Relaxed crystal structures

Ca4SbSe3 (Immm), relaxed in r2SCAN+rVV10:
{"group": "Immm", "cell": {"a": 8.096, "b": 8.941, "c": 12.1}, "sites": [["Sb", "4e", 0.1868, 0, 0], ["Se", "4f", 0.2665, 0.5, 0], ["Se", "8l", 0, 0.2635, 0.2563], ["Ca", "4g", 0, 0.293, 0], ["Ca", "4h", 0, 0.2504, 0.5], ["Ca", "8m", 0.2413, 0, 0.2535]]}

Ba4PdSe3 (Pm-3m), relaxed in r2SCAN+rVV10:
{"group": "Pm-3m", "cell": {"a": 6.572}, "sites": [["Pd", "1a", 0, 0, 0], ["Se", "3c", 0, 0.5, 0.5], ["Ba", "3d", 0.5, 0, 0], ["Ba", "1b", 0.5, 0.5, 0.5]]}

Sr4PdSe3 (Pm-3m), relaxed in r2SCAN+rVV10:
{"group": "Pm-3m", "cell": {"a": 6.226}, "sites": [["Pd", "1a", 0, 0, 0], ["Se", "3c", 0, 0.5, 0.5], ["Sr", "3d", 0.5, 0, 0], ["Sr", "1b", 0.5, 0.5, 0.5]]}

Mg4TeSe3 (P4/nmm), relaxed in r2SCAN+rVV10:
{"group": "P4/nmm", "origin": 2, "cell": {"a": 3.957, "c": 22.317}, "sites": [["Te", "2c", 0.25, 0.25, 0.0667], ["Mg", "2c", 0.25, 0.25, 0.1988], ["Se", "2c", 0.25, 0.25, 0.3193], ["Mg", "2c", 0.25, 0.25, 0.4398], ["Se", "2c", 0.25, 0.25, 0.5603], ["Mg", "2c", 0.25, 0.25, 0.6808], ["Se", "2c", 0.25, 0.25, 0.8013], ["Mg", "2c", 0.25, 0.25, 0.9226]]}

Mg4PoSe3 (R-3m), relaxed in r2SCAN:
{"group": "R-3m", "cell": {"a": 3.989, "c": 39.141}, "sites": [["Po", "3a", 0, 0, 0], ["Se", "3b", 0, 0, 0.5], ["Se", "6c", 0, 0, 0.2462], ["Mg", "6c", 0, 0, 0.381], ["Mg", "6c", 0, 0, 0.1269]]}

Ca4PoSe3 (R-3m), relaxed in r2SCAN:
{"group": "R-3m", "cell": {"a": 4.294, "c": 42.301}, "sites": [["Po", "3a", 0, 0, 0], ["Se", "3b", 0, 0, 0.5], ["Se", "6c", 0, 0, 0.2464], ["Ca", "6c", 0, 0, 0.3806], ["Ca", "6c", 0, 0, 0.1268]]}

Mg4TeSe3 (R-3m), relaxed in r2SCAN+rVV10:
{"group": "R-3m", "cell": {"a": 3.943, "c": 77.27}, "sites": [["Mg", "3a", 0, 0, 0], ["Se", "6c", 0, 0, 0.066], ["Mg", "6c", 0, 0, 0.1264], ["Se", "6c", 0, 0, 0.1868], ["Mg", "6c", 0, 0, 0.2472], ["Te", "6c", 0, 0, 0.3104], ["Mg", "6c", 0, 0, 0.3792], ["Se", "6c", 0, 0, 0.4396], ["Mg", "3b", 0, 0, 0.5]]}

Mg4PoSe3 (P-3m1), relaxed in r2SCAN:
{"group": "P-3m1", "cell": {"a": 7.989, "c": 9.78}, "sites": [["Po", "3e", 0.5, 0, 0], ["Se", "1a", 0, 0, 0], ["Se", "2d", "1/3", "2/3", 0.3455], ["Se", "6i", 0.8353, 0.1647, 0.3397], ["Mg", "2d", "1/3", "2/3", 0.81], ["Mg", "6i", 0.1586, 0.8414, 0.179], ["Mg", "1b", 0, 0, 0.5], ["Mg", "3f", 0.5, 0, 0.5]]}

Mg4PoSe3 (C2/m), relaxed in r2SCAN:
{"group": "C2/m", "cell": {"a": 13.245, "b": 3.993, "c": 13.861, "beta": 100.11}, "sites": [["Po", "4i", 0.7512, 0, 0.1296], ["Se", "2a", 0, 0, 0], ["Se", "4i", 0.5027, 0, 0.2586], ["Se", "4i", 0.2517, 0, 0.3821], ["Se", "2c", 0, 0, 0.5], ["Mg", "4i", 0.3922, 0, 0.0675], ["Mg", "4i", 0.1182, 0, 0.202], ["Mg", "4i", 0.8758, 0, 0.3254], ["Mg", "4i", 0.6282, 0, 0.4391]]}

Mg4PoSe3 (P-6m2), relaxed in r2SCAN:
{"group": "P-6m2", "cell": {"a": 3.968, "c": 13.239}, "sites": [["Po", "1c", "1/3", "2/3", 0], ["Mg", "2g", 0, 0, 0.14], ["Se", "2i", "2/3", "1/3", 0.2601], ["Mg", "2g", 0, 0, 0.3802], ["Se", "1d", "1/3", "2/3", 0.5]]}

Mg4PoSe3 (P-6m2), relaxed in r2SCAN+rVV10:
{"group": "P-6m2", "cell": {"a": 3.953, "c": 13.196}, "sites": [["Po", "1c", "1/3", "2/3", 0], ["Mg", "2g", 0, 0, 0.1401], ["Se", "2i", "2/3", "1/3", 0.2601], ["Mg", "2g", 0, 0, 0.3801], ["Se", "1d", "1/3", "2/3", 0.5]]}

Mg4PoSe3 (R3m), relaxed in r2SCAN+rVV10:
{"group": "R3m", "cell": {"a": 4.305, "c": 42.401}, "sites": [["Mg", "3a", 0, 0, 0], ["Mg", "3a", 0, 0, 0.2369], ["Mg", "3a", 0, 0, 0.4913], ["Mg", "3a", 0, 0, 0.7455], ["Po", "3a", 0, 0, 0.3042], ["Se", "3a", 0, 0, 0.0605], ["Se", "3a", 0, 0, 0.5519], ["Se", "3a", 0, 0, 0.8061]]}

Mg4PoSe3 (Pmn21), relaxed in r2SCAN+rVV10:
{"group": "Pmn2_1", "cell": {"a": 8.651, "b": 7.488, "c": 6.992}, "sites": [["Po", "2a", 0, 0.8377, 0], ["Se", "2a", 0, 0.1771, 0.4979], ["Se", "4b", 0.2517, 0.3355, -0.0034], ["Mg", "2a", 0, 0.8414, 0.4106], ["Mg", "2a", 0, 0.1959, 0.8655], ["Mg", "4b", 0.2345, 0.3445, 0.3643]]}
